Relaxed crystal structures

K2SiO3 (C2/m), relaxed in r2SCAN+rVV10:
{"group": "I2/m", "cell": {"a": 8.812, "b": 5.67, "c": 7.658, "beta": 97.3}, "sites": [["K", "4i", 0.8119, 0, 0.6037], ["K", "4i", 0.439, 0, 0.7785], ["Si", "4i", 0.1206, 0, 0.9365], ["O", "4i", 0.1209, 0, 0.7289], ["O", "4i", 0.2805, 0, 0.0595], ["O", "4g", 0, 0.2115, 0]]}

Tl2SiO3 (C2/m), relaxed in r2SCAN+rVV10:
{"group": "I2/m", "cell": {"a": 8.859, "b": 6.117, "c": 7.856, "beta": 97.67}, "sites": [["Tl", "4i", 0.8092, 0, 0.5861], ["Tl", "4i", 0.4576, 0, 0.7766], ["Si", "4i", 0.1111, 0, 0.9225], ["O", "4i", 0.0916, 0, 0.7161], ["O", "4i", 0.2822, 0, 0.0173], ["O", "4g", 0, 0.1929, 0]]}

K2SiO3 (C2/m), relaxed in r2SCAN+rVV10:
{"group": "C2/m", "cell": {"a": 10.094, "b": 5.815, "c": 7.402, "beta": 111.79}, "sites": [["K", "4i", 0.1602, 0.5, 0.0845], ["K", "4i", 0.1527, 0.5, 0.5903], ["Si", "4i", 0.012, 0, 0.1721], ["O", "8j", 0.0232, 0.2396, 0.278], ["O", "4i", 0.128, 0, 0.0486]]}
